Relaxed surfaces of MnIrSi (Pnma)

Miller indices refer to the conventional cell with roughly a = 6.2 Å, b = 3.9 Å, c = 7.2 Å. A slab's termination, or an adsorbate's site, needn't be the most stable one. Unless it was free, the lattice is the bulk crystal's, which may come from another functional.

A (100) slab (16 Ir, 16 Mn and 16 Si atoms), relaxed in r2SCAN:
48
Lattice="3.8354 0 0 0 14.2397 0 0 0 26.517" pbc="T T F"
Mn 0.959 5.9 7.44
Mn 0.959 13.02 7.44
Ir 0.959 3.229 8.107
Ir 0.959 10.349 8.107
Si 2.877 4.461 8.213
Si 2.877 11.58 8.213
Si 0.959 0.97 8.745
Si 0.959 8.09 8.745
Ir 2.877 6.691 9.116
Ir 2.877 13.811 9.116
Mn 2.877 2.297 9.989
Mn 2.877 9.417 9.989
Mn 0.959 4.78 10.286
Mn 0.959 11.9 10.286
Ir 0.959 0.426 11.134
Ir 0.959 7.545 11.134
Si 2.877 6.195 11.48
Si 2.877 13.315 11.48
Si 0.959 2.644 11.896
Si 0.959 9.763 11.896
Ir 2.877 3.984 12.244
Ir 2.877 11.104 12.244
Mn 2.877 1.208 13.114
Mn 2.877 8.328 13.114
Mn 0.959 5.881 13.403
Mn 0.959 13.001 13.403
Ir 0.959 3.105 14.273
Ir 0.959 10.225 14.273
Si 2.877 4.446 14.621
Si 2.877 11.566 14.621
Si 0.959 0.895 15.037
Si 0.959 8.015 15.037
Ir 2.877 6.664 15.383
Ir 2.877 13.784 15.383
Mn 2.877 2.309 16.231
Mn 2.877 9.429 16.231
Mn 0.959 4.793 16.528
Mn 0.959 11.913 16.528
Ir 0.959 0.398 17.401
Ir 0.959 7.518 17.401
Si 2.877 6.119 17.772
Si 2.877 13.239 17.772
Si 0.959 2.629 18.304
Si 0.959 9.749 18.304
Ir 2.877 3.861 18.41
Ir 2.877 10.981 18.41
Mn 2.877 1.189 19.077
Mn 2.877 8.309 19.077

A (101) slab (16 Ir, 16 Mn and 16 Si atoms), relaxed in r2SCAN:
48
Lattice="3.8354 0 0 0 9.484 0 0 0 31.6927" pbc="T T F"
Si 0.959 8.26 7.156
Mn 2.877 6.448 7.312
Mn 0.959 1.42 7.544
Ir 2.877 3.684 7.891
Si 0.959 4.877 8.264
Ir 2.877 8.999 8.307
Si 2.877 1.703 9.221
Ir 0.959 7.032 9.291
Ir 0.959 2.934 9.882
Mn 2.877 5.123 10.221
Si 2.877 7.815 10.42
Mn 0.959 0.201 10.453
Mn 2.877 2.258 11.848
Si 0.959 4.14 11.881
Mn 0.959 6.799 12.077
Ir 2.877 8.991 12.451
Ir 2.877 4.896 13.037
Si 0.959 0.762 13.077
Si 2.877 7.057 13.914
Ir 0.959 2.916 13.977
Ir 0.959 8.31 14.536
Mn 2.877 1.012 14.916
Si 2.877 3.678 15.132
Mn 0.959 5.565 15.154
Mn 2.877 7.606 16.539
Si 0.959 0.009 16.561
Mn 0.959 2.676 16.776
Ir 2.877 4.861 17.157
Ir 2.877 0.771 17.715
Si 0.959 6.114 17.779
Si 2.877 2.926 18.616
Ir 0.959 8.275 18.656
Ir 0.959 4.18 19.242
Mn 2.877 6.372 19.616
Mn 0.959 1.429 19.845
Si 2.877 9.031 19.811
Mn 2.877 3.485 21.24
Si 0.959 5.356 21.273
Mn 0.959 8.048 21.472
Ir 2.877 0.752 21.81
Ir 2.877 6.139 22.402
Si 0.959 1.984 22.472
Ir 0.959 4.172 23.385
Si 2.877 8.293 23.429
Ir 0.959 0.003 23.802
Mn 2.877 2.266 24.149
Mn 0.959 6.722 24.381
Si 2.877 4.911 24.536

A (001) slab (16 Ir, 16 Mn and 16 Si atoms), relaxed in r2SCAN with the first 20 atoms held:
48
Lattice="3.8354 0 0 0 12.496 0 0 0 27.459" pbc="T T F"
Si 2.877 1.774 11.031
Si 2.877 8.022 11.031
Ir 2.877 4.147 11.524
Ir 2.877 10.395 11.524
Ir 0.959 2.136 12.384
Ir 0.959 8.384 12.384
Si 0.959 4.508 12.877
Si 0.959 10.756 12.877
Mn 2.877 0.17 13.179
Mn 2.877 6.418 13.179
Mn 2.877 3.297 14.28
Mn 2.877 9.545 14.28
Si 0.959 1.399 14.609
Si 0.959 7.647 14.609
Ir 0.959 5.269 15.084
Ir 0.959 11.517 15.084
Ir 2.877 1.031 15.944
Ir 2.877 7.279 15.944
Si 2.877 4.901 16.419
Si 2.877 11.149 16.419
Mn 2.877 3.29 7.32
Mn 2.877 9.538 7.32
Si 0.959 1.402 7.521
Si 0.959 7.65 7.521
Ir 0.959 5.255 8.091
Ir 0.959 11.503 8.091
Ir 2.877 1.026 8.819
Ir 2.877 7.274 8.819
Si 2.877 4.919 9.318
Si 2.877 11.167 9.318
Mn 0.959 3.002 9.648
Mn 0.959 9.25 9.648
Mn 0.959 6.107 10.756
Mn 0.959 12.355 10.756
Mn 0.959 3.009 16.718
Mn 0.959 9.257 16.718
Mn 0.959 6.104 17.842
Mn 0.959 12.352 17.842
Si 2.877 1.826 18.13
Si 2.877 8.074 18.13
Ir 2.877 4.166 18.647
Ir 2.877 10.414 18.647
Ir 0.959 2.12 19.386
Ir 0.959 8.368 19.386
Si 0.959 4.505 19.98
Si 0.959 10.753 19.98
Mn 2.877 0.209 20.141
Mn 2.877 6.457 20.141

A (201) slab (32 Ir, 32 Mn and 32 Si atoms), relaxed in r2SCAN:
96
Lattice="3.8354 0 0 0 31.1282 0 0 0 25.0813" pbc="T T F"
Ir 2.877 5.293 7.323
Si 0.959 6.59 7.266
Ir 2.877 20.857 7.323
Si 0.959 22.154 7.266
Mn 0.959 3.057 7.617
Mn 0.959 18.621 7.617
Ir 0.959 8.942 7.667
Ir 0.959 24.506 7.667
Si 0.959 0.411 8.038
Mn 0.959 11.763 8.042
Si 0.959 15.975 8.038
Mn 0.959 27.327 8.042
Si 2.877 10.051 8.248
Si 2.877 25.615 8.248
Mn 2.877 14.307 8.763
Mn 2.877 29.871 8.763
Ir 2.877 1.494 8.917
Ir 2.877 17.058 8.917
Mn 2.877 7.38 9.045
Mn 2.877 22.944 9.045
Si 2.877 3.842 9.166
Si 2.877 19.406 9.166
Ir 0.959 5.203 9.417
Ir 0.959 20.767 9.417
Ir 2.877 11.79 9.909
Ir 2.877 27.355 9.909
Si 0.959 13.209 10.235
Si 0.959 28.773 10.235
Mn 0.959 9.579 10.27
Mn 0.959 25.143 10.27
Ir 0.959 15.535 10.464
Ir 0.959 31.099 10.464
Mn 0.959 2.818 10.801
Mn 0.959 18.382 10.801
Si 0.959 6.977 10.939
Si 0.959 22.542 10.939
Si 2.877 1.048 11.303
Si 2.877 16.612 11.303
Mn 2.877 5.175 11.498
Mn 2.877 20.739 11.498
Ir 2.877 8.071 11.78
Ir 2.877 23.636 11.78
Si 2.877 10.396 11.929
Mn 2.877 13.971 11.895
Si 2.877 25.96 11.929
Mn 2.877 29.535 11.895
Ir 0.959 11.777 12.15
Ir 0.959 27.341 12.15
Ir 2.877 2.742 12.931
Ir 2.877 18.306 12.931
Mn 0.959 0.548 13.186
Si 0.959 4.123 13.152
Mn 0.959 16.112 13.186
Si 0.959 19.687 13.152
Ir 0.959 6.447 13.301
Ir 0.959 22.011 13.301
Mn 0.959 9.344 13.583
Mn 0.959 24.908 13.583
Si 0.959 13.471 13.778
Si 0.959 29.035 13.778
Si 2.877 7.541 14.143
Si 2.877 23.105 14.143
Mn 2.877 11.701 14.281
Mn 2.877 27.265 14.281
Ir 2.877 14.548 14.617
Ir 2.877 30.112 14.617
Si 2.877 1.31 14.846
Mn 2.877 4.94 14.811
Si 2.877 16.874 14.846
Mn 2.877 20.504 14.811
Ir 0.959 2.728 15.172
Ir 0.959 18.292 15.172
Ir 2.877 9.316 15.665
Ir 2.877 24.88 15.665
Si 0.959 10.677 15.916
Si 0.959 26.241 15.916
Mn 0.959 7.139 16.036
Mn 0.959 22.703 16.036
Ir 0.959 13.025 16.164
Ir 0.959 28.589 16.164
Mn 0.959 0.212 16.318
Mn 0.959 15.776 16.318
Si 0.959 4.467 16.834
Si 0.959 20.032 16.834
Mn 2.877 2.756 17.039
Si 2.877 14.108 17.044
Mn 2.877 18.32 17.039
Si 2.877 29.672 17.044
Ir 2.877 5.577 17.414
Ir 2.877 21.141 17.414
Mn 2.877 11.462 17.464
Mn 2.877 27.026 17.464
Si 2.877 7.928 17.815
Ir 0.959 9.226 17.758
Si 2.877 23.492 17.815
Ir 0.959 24.79 17.758

A (111) slab (32 Ir, 32 Mn and 32 Si atoms), relaxed in r2SCAN:
96
Lattice="9.484 0 0 1.2289 12.118 0 0 0 25.8838" pbc="T T F"
Si 2.816 0.026 7.394
Mn 5.436 0.14 7.437
Si 8.173 6.085 7.394
Mn 1.309 6.199 7.437
Si 5.719 2.74 7.51
Si 1.592 8.799 7.51
Ir 3.549 2.097 8.065
Ir 8.905 8.156 8.065
Mn 4.212 4.926 8.181
Mn 9.569 10.985 8.181
Ir 7.563 1.581 8.442
Ir 3.436 7.64 8.442
Ir 6.94 4.481 8.496
Ir 2.813 10.54 8.496
Mn 0.902 1.215 8.786
Mn 6.258 7.274 8.786
Ir 1.688 3.969 8.946
Ir 7.045 10.028 8.946
Si 8.945 3.372 9.218
Si 4.817 9.431 9.218
Si 2.432 6.047 9.755
Mn 9.253 5.975 9.828
Mn 5.126 12.034 9.828
Si 7.788 12.106 9.755
Mn 5.559 2.546 10.175
Mn 1.432 8.605 10.175
Si 2.871 2.367 10.274
Si 8.228 8.426 10.274
Si 5.807 5.202 10.43
Si 1.68 11.261 10.43
Mn 8.465 1.316 11.108
Ir 3.667 4.46 11.063
Mn 4.338 7.375 11.108
Ir 9.024 10.519 11.063
Ir 7.777 4.04 11.261
Ir 3.649 10.099 11.261
Ir 1.709 0.804 11.55
Ir 7.065 6.863 11.55
Mn 0.987 3.584 11.671
Mn 6.343 9.643 11.671
Ir 5.799 0.375 11.933
Ir 1.672 6.434 11.933
Si 8.989 5.706 12.456
Si 4.861 11.765 12.456
Si 6.625 2.5 12.626
Si 2.498 8.559 12.626
Mn 3.922 2.3 12.796
Mn 9.279 8.359 12.796
Mn 5.562 4.983 13.088
Mn 1.434 11.042 13.088
Si 2.859 4.784 13.257
Si 8.215 10.843 13.257
Si 0.495 1.578 13.427
Si 5.852 7.637 13.427
Ir 7.812 0.85 13.951
Ir 3.685 6.909 13.951
Mn 8.497 3.7 14.213
Mn 4.37 9.759 14.213
Ir 2.419 0.421 14.333
Ir 7.775 6.48 14.333
Ir 1.707 3.244 14.623
Ir 7.064 9.303 14.623
Ir 5.817 2.824 14.821
Mn 1.019 5.968 14.776
Ir 1.689 8.883 14.821
Mn 6.375 12.027 14.776
Si 3.677 2.082 15.454
Si 9.033 8.141 15.454
Si 6.613 4.916 15.61
Si 2.485 10.975 15.61
Mn 3.925 4.738 15.709
Mn 9.281 10.797 15.709
Si 7.052 1.237 16.128
Mn 0.231 1.309 16.055
Si 2.924 7.296 16.128
Mn 5.587 7.368 16.055
Si 0.539 3.912 16.666
Si 5.895 9.971 16.666
Ir 7.796 3.314 16.938
Ir 3.668 9.373 16.938
Mn 3.226 0.01 17.098
Mn 8.582 6.069 17.098
Ir 2.544 2.803 17.388
Ir 1.921 5.702 17.441
Ir 7.9 8.862 17.388
Ir 7.277 11.761 17.441
Mn 5.272 2.358 17.703
Mn 1.144 8.417 17.703
Ir 5.935 5.187 17.818
Ir 1.808 11.246 17.818
Mn 8.175 1.085 18.447
Si 3.765 4.543 18.374
Mn 4.048 7.144 18.447
Si 9.121 10.602 18.374
Si 1.311 1.199 18.49
Si 6.668 7.258 18.49

A (102) slab (32 Ir, 32 Mn and 32 Si atoms), relaxed in r2SCAN with the first 36 atoms held:
96
Lattice="3.8354 0 0 0 28.7942 0 0 0 27.4708" pbc="T T F"
Mn 0.959 11.764 11.676
Mn 0.959 26.161 11.676
Ir 0.959 0.159 11.991
Ir 0.959 14.557 11.991
Mn 0.959 8.502 12.266
Mn 0.959 22.899 12.266
Ir 2.877 6.39 12.542
Ir 2.877 20.787 12.542
Ir 0.959 4.218 12.789
Ir 0.959 18.615 12.789
Mn 2.877 2.106 13.065
Mn 2.877 16.503 13.065
Ir 2.877 10.449 13.34
Ir 2.877 24.846 13.34
Mn 2.877 13.241 13.655
Mn 2.877 27.638 13.655
Si 2.877 4.558 14.131
Si 2.877 8.143 14.084
Si 2.877 18.955 14.131
Si 2.877 22.54 14.084
Si 0.959 0.62 14.29
Si 0.959 11.432 14.337
Si 0.959 15.017 14.29
Si 0.959 25.829 14.337
Mn 0.959 6.334 14.766
Mn 0.959 20.731 14.766
Ir 0.959 9.126 15.081
Ir 0.959 23.523 15.081
Mn 0.959 3.072 15.356
Mn 0.959 17.469 15.356
Ir 2.877 0.96 15.632
Ir 2.877 15.357 15.632
Ir 0.959 13.184 15.879
Ir 0.959 27.581 15.879
Mn 2.877 11.072 16.155
Mn 2.877 25.469 16.155
Ir 2.877 6.924 7.416
Ir 2.877 21.321 7.416
Mn 2.877 9.725 7.661
Mn 2.877 24.122 7.661
Si 2.877 4.554 7.973
Si 2.877 18.951 7.973
Si 0.959 7.93 8.081
Si 0.959 11.538 8.098
Si 0.959 22.327 8.081
Si 0.959 25.935 8.098
Mn 0.959 2.754 8.696
Mn 0.959 17.151 8.696
Ir 0.959 5.52 8.911
Ir 0.959 19.917 8.911
Mn 0.959 13.973 9.251
Mn 0.959 28.37 9.251
Ir 2.877 11.846 9.413
Ir 2.877 26.243 9.413
Ir 0.959 9.667 9.706
Ir 0.959 24.064 9.706
Mn 2.877 7.567 10.001
Mn 2.877 21.964 10.001
Ir 2.877 1.517 10.233
Ir 2.877 15.914 10.233
Mn 2.877 4.268 10.594
Mn 2.877 18.665 10.594
Si 2.877 10.037 11.032
Si 2.877 13.614 10.963
Si 2.877 24.434 11.032
Si 2.877 28.011 10.963
Si 0.959 6.033 11.19
Si 0.959 20.43 11.19
Si 0.959 2.449 11.27
Si 0.959 16.846 11.27
Ir 2.877 5.018 16.409
Ir 2.877 19.415 16.409
Mn 2.877 7.769 16.705
Mn 2.877 22.166 16.705
Si 2.877 2.646 17.311
Si 2.877 13.486 17.328
Si 2.877 17.043 17.311
Si 2.877 27.883 17.328
Si 0.959 5.95 17.44
Si 0.959 9.505 17.384
Si 0.959 20.348 17.44
Si 0.959 23.902 17.384
Mn 0.959 0.889 17.689
Mn 0.959 15.286 17.689
Ir 0.959 3.657 18.049
Ir 0.959 18.054 18.049
Mn 0.959 11.927 18.316
Mn 0.959 26.324 18.316
Ir 2.877 9.871 18.603
Ir 2.877 24.268 18.603
Ir 0.959 7.709 18.979
Ir 0.959 22.106 18.979
Mn 2.877 5.616 19.136
Mn 2.877 20.013 19.136
Si 2.877 8.06 20.197
Si 2.877 22.457 20.197
